Relaxed structures: P42/mmc PtS(101) on Pm-3m BaSnO3(110)

3 cells of PtS(101) on 3 of BaSnO3(110), with [10-1] along [1-11]; the film is strained by +1.5% and −3.2% in the plane and +0.2% along its normal. The learned potential PET-MAD placed the film on the substrate, for up to three pairs of terminations. DFT then relaxed up to 6 Å on each side of the interface, with the rest of the substrate held and the rest of the film rigid, and the same atoms of each slab alone.

The interface (21 Ba, 63 O, 48 Pt, 48 S and 21 Sn atoms), relaxed in r2SCAN+rVV10:
201
Lattice="4.1233 5.8312 0 -8.2465 5.8312 0 0 0 57.6" pbc="T T F"
O -6.184 4.471 6.854
O -2.061 4.47 6.854
O 2.063 4.471 6.854
Ba -4.122 5.684 7.863
Ba 0.001 5.684 7.863
Ba -4.122 11.515 7.863
O 0.001 2.621 8.006
O -4.122 8.452 8.006
O 0.001 8.452 8.006
Sn -2.06 2.974 8.103
Sn 2.063 2.974 8.103
Sn -2.06 8.805 8.103
O -6.185 7.136 9.302
O -2.061 7.136 9.302
O 2.062 7.136 9.302
O -2.065 4.23 9.675
O 2.058 4.23 9.675
O -2.065 10.061 9.675
O -0.001 0.017 10.934
Sn -6.185 5.826 10.938
O -4.124 5.848 10.934
Sn -2.062 5.826 10.938
O -0.001 5.848 10.934
Sn 2.061 5.826 10.938
Ba -0.002 2.889 10.984
Ba -4.126 8.72 10.984
Ba -0.003 8.72 10.984
O -2.062 1.458 12.406
O -6.185 4.373 12.406
O -2.062 4.373 12.406
O 2.062 4.373 12.406
O -6.185 7.289 12.406
O -2.062 7.289 12.406
Ba 0 0 13.864
O -4.123 2.916 13.864
Sn -2.062 2.916 13.864
O 0 2.916 13.864
Sn 2.062 2.916 13.864
Ba -4.123 5.831 13.864
Ba 0 5.831 13.864
O -4.123 8.747 13.864
Sn -2.062 8.747 13.864
O -2.062 1.458 15.322
O -6.185 4.373 15.322
O -2.062 4.373 15.322
O 2.062 4.373 15.322
O -6.185 7.289 15.322
O -2.062 7.289 15.322
O 0 0 16.78
Ba -4.123 2.916 16.78
Ba 0 2.916 16.78
Sn -6.185 5.831 16.78
O -4.123 5.831 16.78
Sn -2.062 5.831 16.78
O 0 5.831 16.78
Sn 2.062 5.831 16.78
Ba -4.123 8.747 16.78
O -2.062 1.458 18.238
O -6.185 4.373 18.238
O -2.062 4.373 18.238
O 2.062 4.373 18.238
O -6.185 7.289 18.238
O -2.062 7.289 18.238
Ba 0 0 19.695
O -4.123 2.916 19.695
Sn -2.062 2.916 19.695
O 0 2.916 19.695
Sn 2.062 2.916 19.695
Ba -4.123 5.831 19.695
Ba 0 5.831 19.695
O -4.123 8.747 19.695
Sn -2.062 8.747 19.695
O -2.062 1.458 21.153
O -6.185 4.373 21.153
O -2.062 4.373 21.153
O 2.062 4.373 21.153
O -6.185 7.289 21.153
O -2.062 7.289 21.153
O 0.023 5.844 22.523
Ba -0.018 2.902 22.57
Sn -6.186 5.795 22.613
O -4.115 5.823 22.64
Sn -2.016 5.834 22.587
Sn 2.04 5.837 22.614
O 4.101 5.808 22.618
Ba -4.106 8.717 22.618
Ba 0.005 8.73 22.614
O -1.913 4.371 23.982
O 1.966 4.392 24.123
O -1.994 7.238 24.078
O -2.135 10.158 24.077
O -6.193 7.159 24.151
O 1.987 7.208 24.182
O -0.07 2.58 25.33
O -4.024 3.061 25.298
Ba -3.955 5.866 25.402
Ba -4.152 11.501 25.418
Sn 1.968 2.867 25.473
Sn -2.018 3.06 25.503
O -4.261 8.657 25.502
Sn -1.994 8.719 25.608
Ba 0.149 5.869 25.711
O -1.834 4.748 26.734
O -5.967 4.99 26.809
O 1.584 3.785 27.161
S -2.995 2.688 28.125
S -0.212 0.969 28.291
S -5.765 4.832 28.37
Pt -1.833 4.493 28.779
Pt 1.089 2.784 28.93
Pt -1.053 8.489 28.895
Pt -4.506 6.569 28.996
Pt 1.721 6.581 29.092
Pt -3.733 10.552 29.184
S -0.529 6.323 29.585
S -3.215 8.365 29.685
S 2.319 4.497 29.77
S -1.996 4.145 31.046
S 0.772 2.235 31.117
S -4.724 6.088 31.225
Pt -1.415 2.052 31.857
Pt -4.161 3.974 31.855
Pt -6.909 5.948 31.893
Pt -0.772 5.931 31.875
Pt -3.453 7.876 31.93
Pt 2.024 4.011 31.958
S 0.531 7.707 32.649
S 3.294 5.807 32.689
S -2.201 9.674 32.682
S 1.768 3.605 34.193
S -0.981 5.549 34.193
S -3.73 7.492 34.193
Pt -0.402 3.45 34.949
Pt -3.151 5.394 34.949
Pt -5.9 7.338 34.949
Pt 3.032 5.397 34.951
Pt 0.283 7.341 34.951
Pt -2.466 9.284 34.951
S 0.177 1.355 35.71
S -2.572 3.299 35.71
S -5.321 5.242 35.71
S 2.773 5.027 37.223
S 0.024 6.971 37.223
S -2.725 8.915 37.223
Pt -0.086 0.988 37.981
Pt -2.835 2.932 37.981
Pt -5.583 4.875 37.981
Pt 0.603 4.872 37.98
Pt -2.145 6.816 37.98
Pt -4.894 8.76 37.98
S 1.183 2.777 38.74
S -1.566 4.721 38.74
S -4.315 6.664 38.74
S -0.345 0.618 40.254
S -3.093 2.562 40.254
S -5.842 4.505 40.254
Pt 0.92 2.41 41.012
Pt -1.829 4.354 41.012
Pt -4.578 6.297 41.012
Pt 1.609 6.294 41.01
Pt -1.14 8.238 41.01
Pt -3.889 10.182 41.01
S 2.188 4.199 41.77
S -0.561 6.143 41.77
S -3.309 8.086 41.77
S 0.661 2.04 43.284
S -2.088 3.984 43.284
S -4.837 5.927 43.284
Pt -1.509 1.885 44.04
Pt -4.258 3.829 44.04
Pt 1.925 3.832 44.042
Pt -7.006 5.773 44.04
Pt -0.823 5.776 44.042
Pt -3.572 7.72 44.042
S 3.194 5.621 44.801
S 0.445 7.565 44.801
S -2.304 9.509 44.801
S 1.652 3.443 46.305
S -1.097 5.386 46.305
S -3.846 7.33 46.305
Pt -0.519 3.287 47.072
Pt -3.268 5.231 47.072
Pt 2.911 5.225 47.065
Pt -6.017 7.175 47.072
Pt 0.162 7.169 47.065
Pt -2.587 9.113 47.065
S 0.052 1.181 47.79
S -2.697 3.124 47.79
S -5.445 5.068 47.79
S 2.619 4.808 49.335
S -0.13 6.752 49.335
S -2.878 8.695 49.335
Pt -0.202 0.815 50
Pt -2.95 2.759 50
Pt 0.416 4.608 50.008
Pt -5.699 4.703 50
Pt -2.333 6.552 50.008
Pt -5.082 8.496 50.008
S 1.013 2.536 50.817
S -1.736 4.48 50.817
S -4.485 6.424 50.817

The strained slab of P42/mmc PtS(101) alone (48 Pt and 48 S atoms), relaxed in r2SCAN+rVV10:
96
Lattice="4.1233 5.8312 0 -8.2465 5.8312 0 0 0 35.84" pbc="T T F"
S -0.169 0.726 6.652
S -2.919 2.671 6.652
S -5.667 4.614 6.65
Pt 1.047 2.437 7.415
Pt -1.71 4.386 7.415
Pt -4.453 6.326 7.414
Pt 1.812 6.444 7.475
Pt -0.938 8.387 7.473
Pt -3.686 10.33 7.474
S 2.347 4.283 8.084
S -0.404 6.228 8.084
S -3.151 8.171 8.084
S 0.782 2.07 9.596
S -1.967 4.013 9.596
S -4.716 5.957 9.596
Pt -1.408 1.889 10.262
Pt -4.156 3.833 10.263
Pt 2.04 3.848 10.338
Pt -6.905 5.777 10.262
Pt -0.709 5.792 10.338
Pt -3.458 7.736 10.338
S 3.301 5.633 11.085
S 0.552 7.577 11.085
S -2.197 9.521 11.085
S 1.784 3.483 12.617
S -0.965 5.427 12.617
S -3.714 7.37 12.617
Pt -0.386 3.328 13.373
Pt -3.135 5.272 13.373
Pt 3.048 5.275 13.374
Pt -5.884 7.216 13.373
Pt 0.299 7.219 13.374
Pt -2.45 9.163 13.374
S 0.193 1.233 14.133
S -2.555 3.177 14.133
S -5.304 5.12 14.133
S 2.789 4.905 15.647
S 0.041 6.849 15.647
S -2.708 8.793 15.647
Pt -0.069 0.866 16.405
Pt -2.818 2.81 16.405
Pt -5.567 4.753 16.405
Pt 0.62 4.75 16.403
Pt -2.129 6.694 16.403
Pt -4.878 8.638 16.403
S 1.199 2.655 17.164
S -1.55 4.599 17.164
S -4.299 6.543 17.164
S -0.328 0.496 18.677
S -3.077 2.44 18.677
S -5.826 4.383 18.677
Pt 0.936 2.288 19.435
Pt -1.813 4.232 19.435
Pt -4.562 6.176 19.435
Pt 1.625 6.173 19.433
Pt -1.124 8.116 19.433
Pt -3.872 10.06 19.433
S 2.205 4.077 20.194
S -0.544 6.021 20.194
S -3.293 7.965 20.194
S 0.677 1.918 21.707
S -2.071 3.862 21.707
S -4.82 5.806 21.707
Pt -1.492 1.764 22.464
Pt -4.241 3.707 22.464
Pt 1.942 3.71 22.465
Pt -6.99 5.651 22.464
Pt -0.807 5.654 22.465
Pt -3.556 7.598 22.465
S 3.21 5.499 23.224
S 0.461 7.443 23.224
S -2.287 9.387 23.224
S 1.668 3.321 24.728
S -1.081 5.264 24.728
S -3.83 7.208 24.728
Pt -0.503 3.166 25.495
Pt -3.252 5.109 25.495
Pt 2.927 5.103 25.488
Pt 0.178 7.047 25.488
Pt -6 7.053 25.495
Pt -2.571 8.991 25.488
S 0.069 1.059 26.214
S -2.68 3.002 26.214
S -5.429 4.946 26.214
S 2.635 4.686 27.758
S -0.113 6.63 27.758
S -2.862 8.573 27.758
Pt -0.185 0.693 28.424
Pt -2.934 2.637 28.424
Pt 0.432 4.486 28.431
Pt -5.683 4.581 28.424
Pt -2.317 6.43 28.431
Pt -5.066 8.374 28.431
S 1.029 2.414 29.24
S -1.72 4.358 29.24
S -4.469 6.302 29.24
